Relaxed structures: Cm AlGa3N4(010) [wurtzite (11-20)] on P-4m2 AlInP2(100) [zincblende (110)]

2 cells of AlGa3N4(010) on 5 of AlInP2(100), with [001] along [001]; the film is strained by +3.9% and −2.7% in the plane and −0.5% along its normal. The learned potential PET-MAD placed the film on the substrate, for up to three pairs of terminations. DFT then relaxed up to 6 Å on each side of the interface, with the rest of the substrate held and the rest of the film rigid, and the same atoms of each slab alone.

The strained slab of Cm AlGa3N4(010) [wurtzite (11-20)] alone (24 Al, 72 Ga and 96 N atoms), relaxed in r2SCAN+rVV10:
192
Lattice="0 5.688 0 -19.9981 0 0 0 0 30.72" pbc="T T F"
N -17.918 0.11 6.748
N -7.919 0.11 6.748
N -15.435 3.939 6.676
N -5.436 3.939 6.676
N -10.364 3.963 6.716
N -0.364 3.963 6.716
N -12.931 0.141 6.789
N -2.932 0.141 6.789
Ga -13.628 4.119 6.929
Ga -3.629 4.119 6.929
Ga -11.117 5.639 6.92
Ga -1.117 5.639 6.92
Ga -16.107 5.657 6.922
Ga -6.108 5.657 6.922
Al -18.606 4.144 6.954
Al -8.607 4.144 6.954
Ga -18.509 1.135 8.243
Ga -8.51 1.135 8.243
Ga -16.02 2.975 8.226
Ga -11.007 2.985 8.224
Ga -6.021 2.975 8.226
Ga -1.008 2.985 8.224
N -15.391 1.131 8.272
Al -13.507 1.119 8.257
N -10.434 1.132 8.272
N -5.392 1.131 8.272
Al -3.508 1.119 8.257
N -0.434 1.132 8.271
N -12.942 2.936 8.279
N -2.943 2.936 8.279
N -17.96 3.02 8.299
N -7.961 3.02 8.299
N -15.446 3.964 9.845
N -5.447 3.964 9.845
N -17.951 0.113 9.863
Ga -11.027 0.149 9.871
N -7.952 0.113 9.863
Ga -1.028 0.149 9.871
Ga -16.013 0.152 9.874
N -12.974 0.184 9.87
Ga -6.014 0.152 9.874
N -2.975 0.184 9.87
Al -18.516 3.964 9.883
Ga -13.512 3.965 9.876
N -10.406 3.972 9.851
Al -8.517 3.964 9.883
Ga -3.513 3.965 9.876
N -0.407 3.972 9.851
Ga -18.514 1.117 11.427
N -15.4 1.14 11.428
Al -13.513 1.115 11.431
N -10.445 1.137 11.429
Ga -8.514 1.117 11.427
N -5.401 1.14 11.428
Al -3.514 1.115 11.431
N -0.446 1.137 11.429
N -12.947 2.947 11.432
N -2.948 2.947 11.432
N -17.97 3.019 11.435
Ga -16.025 2.999 11.421
Ga -11.008 3.008 11.423
N -7.971 3.019 11.435
Ga -6.026 2.999 11.421
Ga -1.009 3.007 11.423
N -17.953 0.104 12.999
N -7.954 0.104 12.999
Ga -16.013 0.165 12.998
N -12.971 0.177 12.999
Ga -11.025 0.155 12.998
Ga -6.014 0.165 12.998
N -2.972 0.177 12.999
Ga -1.026 0.155 12.998
Al -18.512 3.956 12.998
N -15.448 3.98 12.998
Ga -13.514 3.96 12.999
N -10.401 3.986 12.998
Al -8.513 3.956 12.998
N -5.449 3.98 12.998
Ga -3.515 3.96 12.999
N -0.402 3.986 12.998
Ga -18.514 1.116 14.572
N -15.4 1.142 14.571
Al -13.512 1.112 14.572
N -10.448 1.136 14.571
Ga -8.515 1.116 14.572
N -5.401 1.142 14.571
Al -3.513 1.112 14.572
N -0.449 1.136 14.571
N -12.954 2.948 14.572
N -2.955 2.948 14.572
N -17.97 3.021 14.572
Ga -16.024 2.999 14.571
Ga -11.013 3.009 14.571
N -7.971 3.021 14.572
Ga -6.025 2.999 14.571
Ga -1.014 3.009 14.571
N -17.953 0.104 16.146
N -7.954 0.104 16.146
Ga -16.013 0.165 16.145
N -12.971 0.177 16.145
Ga -11.025 0.155 16.144
Ga -6.014 0.165 16.145
N -2.972 0.177 16.145
Ga -1.026 0.155 16.144
Al -18.512 3.956 16.145
N -15.448 3.98 16.145
Ga -13.514 3.96 16.145
N -10.401 3.986 16.145
Al -8.513 3.956 16.145
N -5.449 3.98 16.145
Ga -3.515 3.96 16.145
N -0.402 3.986 16.145
Ga -18.514 1.116 17.719
N -15.4 1.142 17.718
Al -13.512 1.112 17.718
N -10.448 1.136 17.718
Ga -8.515 1.116 17.719
N -5.401 1.142 17.718
Al -3.513 1.112 17.718
N -0.449 1.136 17.718
N -12.954 2.948 17.719
N -2.955 2.948 17.719
N -17.97 3.021 17.719
Ga -16.024 2.999 17.718
Ga -11.013 3.009 17.718
N -7.971 3.021 17.719
Ga -6.025 2.999 17.718
Ga -1.014 3.009 17.718
N -17.953 0.104 19.292
N -7.954 0.104 19.292
Ga -16.013 0.165 19.291
N -12.971 0.177 19.292
Ga -11.025 0.155 19.291
Ga -6.014 0.165 19.291
N -2.972 0.177 19.292
Ga -1.026 0.155 19.291
Al -18.512 3.956 19.292
N -15.448 3.98 19.291
Ga -13.514 3.96 19.292
N -10.401 3.986 19.291
Al -8.513 3.956 19.292
N -5.449 3.98 19.291
Ga -3.515 3.96 19.292
N -0.402 3.986 19.291
Ga -18.514 1.123 20.839
Al -13.517 1.118 20.838
Ga -8.515 1.123 20.839
Al -3.517 1.118 20.838
Ga -16.026 2.99 20.842
Ga -11.015 2.998 20.837
Ga -6.027 2.99 20.842
Ga -1.016 2.998 20.837
N -15.407 1.125 20.871
N -10.452 1.12 20.877
N -5.408 1.125 20.871
N -0.453 1.12 20.877
N -17.976 3.029 20.858
N -12.955 2.955 20.861
N -7.977 3.029 20.858
N -2.956 2.955 20.861
N -17.948 0.097 22.441
N -7.949 0.097 22.441
N -12.962 0.175 22.426
N -2.963 0.175 22.426
N -15.438 3.973 22.447
N -10.393 3.971 22.448
N -5.439 3.973 22.447
N -0.394 3.971 22.448
Ga -16.011 0.137 22.492
Ga -11.025 0.128 22.491
Ga -6.012 0.137 22.492
Ga -1.026 0.128 22.491
Al -18.507 3.968 22.46
Ga -13.511 3.978 22.477
Al -8.508 3.968 22.46
Ga -3.512 3.978 22.477
Ga -18.628 1.292 23.776
Al -13.611 1.301 23.758
Ga -8.629 1.292 23.776
Al -3.612 1.301 23.758
Ga -16.117 2.786 23.787
Ga -11.113 2.804 23.782
Ga -6.118 2.786 23.787
Ga -1.114 2.804 23.782
N -17.927 2.999 23.937
N -7.928 2.999 23.937
N -15.365 1.115 24.004
N -10.432 1.095 24.04
N -5.366 1.115 24.004
N -0.433 1.095 24.04
N -12.92 2.953 23.976
N -2.921 2.953 23.976

The interface (49 Al, 72 Ga, 25 In, 96 N and 50 P atoms), relaxed in r2SCAN+rVV10:
292
Lattice="0 5.688 0 -19.9981 0 0 0 0 51.2" pbc="T T F"
P -16.001 1.447 6.892
P -12.002 1.447 6.892
P -8.002 1.447 6.892
P -4.002 1.447 6.892
P -0.003 1.447 6.892
Al -18 2.474 7.567
Al -14.001 2.474 7.567
Al -10.001 2.474 7.567
Al -6.002 2.474 7.567
Al -2.002 2.474 7.567
In -15.997 0.021 9.017
In -11.997 0.021 9.017
In -7.998 0.021 9.017
In -3.998 0.021 9.017
In 0.002 0.021 9.017
P -17.998 4.163 9.185
P -13.998 4.163 9.185
P -9.999 4.163 9.185
P -5.999 4.163 9.185
P -2 4.163 9.185
P -15.997 1.526 11.104
P -11.998 1.526 11.104
P -7.998 1.526 11.104
P -3.999 1.526 11.104
P 0.001 1.526 11.104
Al -17.997 2.829 11.162
Al -13.997 2.829 11.162
Al -9.998 2.829 11.162
Al -5.998 2.829 11.162
Al -1.998 2.829 11.162
In -15.998 0 13.133
In -11.999 0 13.133
In -7.999 0 13.133
In -4 0 13.133
In 0 0 13.133
P -17.998 4.138 13.133
P -13.999 4.138 13.133
P -9.999 4.138 13.133
P -5.999 4.138 13.133
P -2 4.138 13.133
P -15.998 1.55 15.133
P -11.999 1.55 15.133
P -7.999 1.55 15.133
P -4 1.55 15.133
P 0 1.55 15.133
Al -17.998 2.844 15.133
Al -13.999 2.844 15.133
Al -9.999 2.844 15.133
Al -5.999 2.844 15.133
Al -2 2.844 15.133
In -15.998 0 17.133
In -11.999 0 17.133
In -7.999 0 17.133
In -4 0 17.133
In 0 0 17.133
P -17.998 4.138 17.133
P -13.999 4.138 17.133
P -9.999 4.138 17.133
P -5.999 4.138 17.133
P -2 4.138 17.133
P -15.998 1.55 19.133
P -11.999 1.55 19.133
P -7.999 1.55 19.133
P -4 1.55 19.133
P 0 1.55 19.133
Al -17.998 2.844 19.133
Al -13.999 2.844 19.133
Al -9.999 2.844 19.133
Al -5.999 2.844 19.133
Al -2 2.844 19.133
In -12.018 0.002 21.12
P -14.001 4.148 21.067
P -10.005 4.151 21.079
P -5.974 4.17 21.103
In -16.027 5.631 21.111
In -7.999 5.682 21.143
In -19.98 0.037 21.161
In -3.982 0.047 21.174
P -18.04 4.106 21.204
P -1.979 4.172 21.19
P -15.995 1.534 23.043
Al -10.071 2.731 22.968
Al -14.024 2.795 22.999
P -12.056 1.451 23.139
P -7.98 1.574 23.134
Al -6.017 2.949 23.125
P -19.993 1.561 23.234
P -3.949 1.711 23.151
Al -17.938 2.801 23.236
Al -1.948 2.949 23.238
P -10.096 3.938 24.921
P -14.353 4.08 24.91
P -6.062 4.343 25.026
In -8.468 0.031 25.072
In -4.169 0.16 25.083
In -12.142 5.378 25.138
In -19.706 0.051 25.246
In -15.797 0.392 25.293
P -1.985 4.273 25.366
P -18.235 3.613 25.539
N -1.839 3.215 26.831
Ga -15.046 3.138 26.928
Ga -5.293 3.107 26.94
N -17.124 3.23 26.877
N -9.484 1.098 26.971
Ga -17.541 1.171 26.988
Ga -12.708 1.199 27.049
N -4.457 1.295 27.018
N -19.532 1.179 27.094
N -14.671 1.276 27.103
Al -10.21 2.903 27.058
Al -19.942 2.978 27.063
Ga -2.607 1.462 27.206
N -11.998 2.912 27.242
N -7.098 2.962 27.264
Ga -7.728 1.313 27.49
Ga -10.211 0.138 28.533
N -4.5 4.119 28.48
Ga -2.593 4.137 28.546
Ga -0.053 0.207 28.639
N -17.036 0.263 28.642
Al -15.133 0.282 28.608
Al -5.084 0.255 28.556
N -1.995 0.299 28.564
N -19.559 4 28.601
Ga -12.652 3.997 28.597
N -9.603 3.96 28.59
Ga -17.59 4.104 28.583
N -14.625 4.127 28.564
N -6.94 0.135 28.705
N -12.111 0.167 28.67
Ga -7.692 4.025 28.67
N -9.561 1.216 30.129
N -4.552 1.193 30.142
N -17.065 3.093 30.145
Ga -15.115 3.096 30.145
Ga -5.122 3.105 30.119
N -1.993 3.106 30.092
Ga -17.609 1.226 30.195
N -14.606 1.196 30.195
Ga -12.65 1.198 30.185
Ga -2.625 1.243 30.192
N -19.559 1.253 30.194
N -12.05 3.049 30.235
Al -10.177 3.054 30.162
N -7.033 3.055 30.238
Al -0.095 3.083 30.175
Ga -7.63 1.195 30.254
Ga -10.145 0.234 31.727
N -2.046 0.239 31.727
Al -15.125 0.253 31.747
Al -5.114 0.25 31.732
N -19.584 4.029 31.74
N -9.585 4.016 31.73
Ga -17.621 4.06 31.738
N -14.583 4.107 31.738
N -4.539 4.102 31.709
Ga -2.612 4.051 31.728
N -17.021 0.231 31.753
N -12.066 0.22 31.767
N -6.992 0.208 31.772
Ga -0.111 0.242 31.758
Ga -12.637 4.046 31.755
Ga -7.651 4.049 31.761
Ga -17.623 1.201 33.312
N -14.581 1.189 33.312
Ga -12.635 1.211 33.312
Ga -7.624 1.201 33.312
N -4.582 1.189 33.312
Ga -2.636 1.211 33.312
N -19.564 1.262 33.313
N -9.565 1.262 33.313
N -17.058 3.074 33.312
Ga -15.125 3.094 33.313
N -12.011 3.068 33.312
Al -10.123 3.098 33.312
N -7.059 3.074 33.312
Ga -5.126 3.094 33.313
N -2.012 3.068 33.312
Al -0.124 3.098 33.312
N -17.011 0.224 34.885
N -12.059 0.23 34.885
N -7.011 0.224 34.885
N -2.06 0.23 34.885
Al -15.123 0.254 34.886
Ga -10.125 0.25 34.886
Al -5.123 0.254 34.886
Ga -0.126 0.25 34.886
N -19.581 4.033 34.886
Ga -12.624 4.045 34.885
N -9.582 4.033 34.886
Ga -2.625 4.045 34.885
Ga -17.635 4.055 34.885
N -14.564 4.106 34.886
Ga -7.636 4.055 34.885
N -4.565 4.106 34.886
Ga -17.623 1.201 36.459
N -14.581 1.189 36.459
Ga -12.635 1.211 36.458
Ga -7.624 1.201 36.459
N -4.582 1.189 36.459
Ga -2.636 1.211 36.458
N -19.564 1.262 36.46
N -9.565 1.262 36.46
N -17.058 3.074 36.459
Ga -15.125 3.094 36.459
N -12.011 3.068 36.459
Al -10.123 3.098 36.459
N -7.059 3.074 36.459
Ga -5.126 3.094 36.459
N -2.012 3.068 36.459
Al -0.124 3.098 36.459
N -17.011 0.224 38.032
N -12.059 0.23 38.032
N -7.011 0.224 38.032
N -2.06 0.23 38.032
Al -15.123 0.254 38.032
Ga -10.125 0.25 38.033
Al -5.123 0.254 38.032
Ga -0.126 0.25 38.033
N -19.581 4.033 38.032
Ga -12.624 4.045 38.032
N -9.582 4.033 38.032
Ga -2.625 4.045 38.032
Ga -17.635 4.055 38.032
N -14.564 4.106 38.033
Ga -7.636 4.055 38.032
N -4.565 4.106 38.033
Ga -17.623 1.201 39.605
N -14.581 1.189 39.606
Ga -12.635 1.211 39.605
Ga -7.624 1.201 39.605
N -4.582 1.189 39.606
Ga -2.636 1.211 39.605
N -19.564 1.262 39.606
N -9.565 1.262 39.606
N -17.058 3.074 39.605
Ga -15.125 3.094 39.606
N -12.011 3.068 39.605
Al -10.123 3.098 39.606
N -7.059 3.074 39.605
Ga -5.126 3.094 39.606
N -2.012 3.068 39.605
Al -0.124 3.098 39.606
N -17.017 0.241 41.185
Al -15.127 0.248 41.151
N -12.062 0.246 41.191
Ga -10.126 0.243 41.153
N -7.019 0.241 41.185
Al -5.128 0.248 41.151
N -2.063 0.246 41.191
Ga -0.127 0.243 41.153
N -19.586 4.025 41.172
N -9.587 4.025 41.172
Ga -17.637 4.064 41.156
N -14.566 4.099 41.175
Ga -12.626 4.056 41.151
Ga -7.638 4.064 41.156
N -4.567 4.099 41.175
Ga -2.627 4.056 41.151
N -14.573 1.191 42.74
N -4.574 1.191 42.74
Ga -17.621 1.229 42.806
Ga -12.636 1.238 42.805
Ga -7.622 1.229 42.806
Ga -2.636 1.238 42.805
N -19.558 1.27 42.755
N -9.559 1.27 42.755
N -17.048 3.081 42.761
Ga -15.121 3.076 42.791
N -12.003 3.083 42.762
Al -10.118 3.086 42.774
N -7.049 3.081 42.761
Ga -5.122 3.076 42.791
N -2.004 3.083 42.762
Al -0.119 3.086 42.774
Al -15.221 0.065 44.072
Ga -10.239 0.074 44.09
Al -5.222 0.065 44.072
Ga -0.24 0.074 44.09
Ga -12.724 4.25 44.096
Ga -2.725 4.25 44.096
Ga -17.727 4.268 44.101
Ga -7.728 4.268 44.101
N -16.975 0.251 44.318
N -6.976 0.251 44.318
N -19.538 4.055 44.251
N -14.531 4.101 44.29
N -9.539 4.055 44.251
N -4.532 4.101 44.29
N -12.042 0.271 44.354
N -2.043 0.271 44.354
